Relaxed structures: Ba2CuGe3

One point defect at a time was put into Ba2CuGe3: Ge vacancy (site 1 of 2); Cu-on-Ge antisite (site 1 of 2). The perfect cell has 24 atoms. Its lattice was held, and the atoms relaxed.

Ba2CuGe3 (Fmmm), relaxed in r2SCAN+SOC (our DFT code):
{"group": "Fmmm", "cell": {"a": 8.598, "b": 10.005, "c": 14.886}, "sites": [["Ba", "8f", 0.25, 0.25, 0.25], ["Ba", "8h", 0, 0.2419, 0], ["Cu", "8i", 0, 0, 0.3335], ["Ge", "8i", 0, 0, 0.1692], ["Ge", "16n", 0.2432, 0, 0.4155]]}

Ba2CuGe3 (Fmmm), relaxed in rev-vdW-DF2 (CP2K):
{"group": "Fmmm", "cell": {"a": 8.745, "b": 10.03, "c": 15.14}, "sites": [["Ba", "8f", 0.25, 0.25, 0.25], ["Ba", "8h", 0, 0.2421, 0], ["Cu", "8i", 0, 0, 0.3334], ["Ge", "8i", 0, 0, 0.17], ["Ge", "16n", 0.2415, 0, 0.4151]]}

A neutral Ge vacancy (site 1 of 2) in Ba2CuGe3 (Fmmm), 24-atom cell, relaxed in r2SCAN (our DFT code):
23
Lattice="-8.602 0 0 0 -5.0023 -7.4454 0 -5.0023 7.4454" pbc="T T T"
Ge -6.377 -5.002 -6.174
Ge -2.225 -5.002 -6.174
Cu -4.301 -5.002 -4.965
Ge 0 -5.002 -4.938
Cu 0 -5.002 -2.558
Ge -4.301 -5.002 -2.55
Ge -6.552 -5.002 -1.296
Ge -2.05 -5.002 -1.296
Ba 0 -7.564 -0.016
Ba -4.301 -7.326 0.047
Ba -4.301 -2.679 0.047
Ba 0 -2.441 -0.016
Ge -6.509 -5.002 1.226
Ge -2.093 -5.002 1.226
Cu 0 -5.002 2.378
Ba -6.442 -7.438 3.69
Ba -2.16 -7.438 3.69
Ba -6.442 -2.567 3.69
Ba -2.16 -2.567 3.69
Ge 0 -5.002 4.852
Cu -4.301 -5.002 5.407
Ge -6.465 -5.002 6.205
Ge -2.137 -5.002 6.205

A neutral Ge vacancy (site 1 of 2) in Ba2CuGe3 (Fmmm), 24-atom cell, relaxed in PBEsol (our DFT code):
23
Lattice="-8.5337 0 0 0 -4.9067 -7.3846 0 -4.9067 7.3846" pbc="T T T"
Ge -6.322 -4.907 -6.117
Ge -2.212 -4.907 -6.117
Cu -4.267 -4.907 -4.916
Ge 0 -4.907 -4.893
Ge -4.267 -4.907 -2.524
Cu 0 -4.907 -2.532
Ge -6.497 -4.907 -1.281
Ge -2.036 -4.907 -1.281
Ba 0 -7.423 -0.017
Ba -4.267 -7.209 0.042
Ba -4.267 -2.604 0.042
Ba 0 -2.39 -0.017
Ge -6.448 -4.907 1.225
Ge -2.086 -4.907 1.225
Cu 0 -4.907 2.369
Ba -6.386 -7.293 3.663
Ba -2.148 -7.293 3.663
Ba -6.386 -2.52 3.663
Ba -2.148 -2.52 3.663
Ge 0 -4.907 4.811
Cu -4.267 -4.907 5.299
Ge -6.407 -4.907 6.15
Ge -2.127 -4.907 6.15

A neutral Ge vacancy (site 1 of 2) in Ba2CuGe3 (Fmmm), 24-atom cell, relaxed in r2SCAN+SOC (our DFT code):
23
Lattice="-8.5983 0 0 0 -5.0026 -7.4432 0 -5.0026 7.4432" pbc="T T T"
Ge -6.373 -5.003 -6.172
Ge -2.225 -5.003 -6.172
Cu -4.299 -5.003 -4.963
Ge 0 -5.003 -4.938
Cu 0 -5.003 -2.558
Ge -4.299 -5.003 -2.549
Ge -6.549 -5.003 -1.296
Ge -2.049 -5.003 -1.296
Ba 0 -7.565 -0.016
Ba -4.299 -7.326 0.047
Ba -4.299 -2.679 0.047
Ba 0 -2.44 -0.016
Ge -6.507 -5.003 1.226
Ge -2.091 -5.003 1.226
Cu 0 -5.003 2.378
Ba -6.44 -7.439 3.69
Ba -2.159 -7.439 3.69
Ba -6.44 -2.566 3.69
Ba -2.159 -2.566 3.69
Ge 0 -5.003 4.851
Cu -4.299 -5.003 5.404
Ge -6.462 -5.003 6.203
Ge -2.136 -5.003 6.203

A neutral Ge vacancy (site 1 of 2) in Ba2CuGe3 (Fmmm), 24-atom cell, relaxed in rev-vdW-DF2 (CP2K):
23
Lattice="-8.7452 0 0 0 -5.0148 -7.5701 0 -5.0148 7.5701" pbc="T T T"
Ge -6.469 -5.015 -6.266
Ge -2.276 -5.015 -6.266
Cu -4.373 -5.015 -5.047
Ge 0 -5.015 -4.996
Ge -4.373 -5.015 -2.598
Cu 0 -5.015 -2.574
Ge -6.667 -5.015 -1.302
Ge -2.079 -5.015 -1.302
Ba 0 -7.587 -0.01
Ba -4.373 -7.379 0.031
Ba -4.373 -2.651 0.031
Ba 0 -2.443 -0.01
Ge -6.593 -5.015 1.275
Ge -2.152 -5.015 1.275
Cu 0 -5.015 2.414
Ba -6.552 -7.454 3.761
Ba -2.193 -7.454 3.761
Ba -6.552 -2.575 3.761
Ba -2.193 -2.575 3.761
Ge 0 -5.015 4.933
Cu -4.373 -5.015 5.348
Ge -6.542 -5.015 6.299
Ge -2.204 -5.015 6.299

A neutral Cu-on-Ge antisite (site 1 of 2) in Ba2CuGe3 (Fmmm), 24-atom cell, relaxed in r2SCAN (our DFT code):
24
Lattice="-8.602 0 0 0 -5.0023 -7.4454 0 -5.0023 7.4454" pbc="T T T"
Ge -6.399 -5.002 -6.158
Ge -2.203 -5.002 -6.158
Cu -4.301 -5.002 -4.956
Ge 0 -5.002 -4.897
Ge -4.301 -5.002 -2.531
Cu 0 -5.002 -2.482
Ge -6.522 -5.002 -1.264
Ge -2.08 -5.002 -1.264
Ba 0 -7.566 0.005
Ba -4.301 -7.429 -0.018
Ba -4.301 -2.576 -0.018
Ba 0 -2.438 0.005
Ge -6.463 -5.002 1.286
Ge -2.139 -5.002 1.286
Cu 0 -5.002 2.42
Cu -4.301 -5.002 2.45
Ba -6.45 -7.443 3.714
Ba -2.152 -7.443 3.714
Ba -6.45 -2.561 3.714
Ba -2.152 -2.561 3.714
Ge 0 -5.002 4.919
Cu -4.301 -5.002 5.003
Ge -6.402 -5.002 6.204
Ge -2.2 -5.002 6.204

A neutral Cu-on-Ge antisite (site 1 of 2) in Ba2CuGe3 (Fmmm), 24-atom cell, relaxed in PBEsol (our DFT code):
24
Lattice="-8.5337 0 0 0 -4.9067 -7.3846 0 -4.9067 7.3846" pbc="T T T"
Ge -6.348 -4.907 -6.105
Ge -2.186 -4.907 -6.105
Cu -4.267 -4.907 -4.914
Ge 0 -4.907 -4.85
Ge -4.267 -4.907 -2.511
Cu 0 -4.907 -2.461
Ge -6.471 -4.907 -1.251
Ge -2.062 -4.907 -1.251
Ba 0 -7.419 0.003
Ba -4.267 -7.296 -0.017
Ba -4.267 -2.517 -0.017
Ba 0 -2.395 0.003
Ge -6.407 -4.907 1.279
Ge -2.127 -4.907 1.279
Cu -4.267 -4.907 2.437
Cu 0 -4.907 2.405
Ba -6.393 -7.299 3.682
Ba -2.141 -7.299 3.682
Ba -6.393 -2.514 3.682
Ba -2.141 -2.514 3.682
Cu -4.267 -4.907 4.945
Ge 0 -4.907 4.872
Ge -6.348 -4.907 6.149
Ge -2.185 -4.907 6.149

A neutral Cu-on-Ge antisite (site 1 of 2) in Ba2CuGe3 (Fmmm), 24-atom cell, relaxed in r2SCAN+SOC (our DFT code):
24
Lattice="-8.5983 0 0 0 -5.0026 -7.4432 0 -5.0026 7.4432" pbc="T T T"
Ge -6.395 -5.003 -6.157
Ge -2.203 -5.003 -6.157
Cu -4.299 -5.003 -4.954
Ge 0 -5.003 -4.896
Ge -4.299 -5.003 -2.53
Cu 0 -5.003 -2.481
Ge -6.519 -5.003 -1.263
Ge -2.079 -5.003 -1.263
Ba 0 -7.569 0.004
Ba -4.299 -7.429 -0.017
Ba -4.299 -2.576 -0.017
Ba 0 -2.437 0.004
Ge -6.46 -5.003 1.286
Ge -2.138 -5.003 1.286
Cu 0 -5.003 2.418
Cu -4.299 -5.003 2.45
Ba -6.448 -7.444 3.712
Ba -2.151 -7.444 3.712
Ba -6.448 -2.561 3.712
Ba -2.151 -2.561 3.712
Ge 0 -5.003 4.918
Cu -4.299 -5.003 5.002
Ge -6.399 -5.003 6.201
Ge -2.199 -5.003 6.201

A neutral Cu-on-Ge antisite (site 1 of 2) in Ba2CuGe3 (Fmmm), 24-atom cell, relaxed in rev-vdW-DF2 (CP2K):
24
Lattice="-8.7452 0 0 0 -5.0148 -7.5701 0 -5.0148 7.5701" pbc="T T T"
Ge -6.499 -5.015 -6.254
Ge -2.247 -5.015 -6.254
Cu -4.373 -5.015 -5.05
Ge 0 -5.015 -4.963
Ge -4.373 -5.015 -2.59
Cu 0 -5.015 -2.525
Ge -6.641 -5.015 -1.286
Ge -2.105 -5.015 -1.286
Ba 0 -7.584 0.003
Ba -4.373 -7.451 -0.014
Ba -4.373 -2.579 -0.014
Ba 0 -2.446 0.003
Ge -6.561 -5.015 1.314
Ge -2.184 -5.015 1.314
Cu 0 -5.015 2.438
Cu -4.373 -5.015 2.536
Ba -6.554 -7.46 3.778
Ba -2.192 -7.46 3.778
Ba -6.554 -2.57 3.778
Ba -2.192 -2.57 3.778
Ge 0 -5.015 4.983
Cu -4.373 -5.015 5.062
Ge -6.494 -5.015 6.305
Ge -2.252 -5.015 6.305
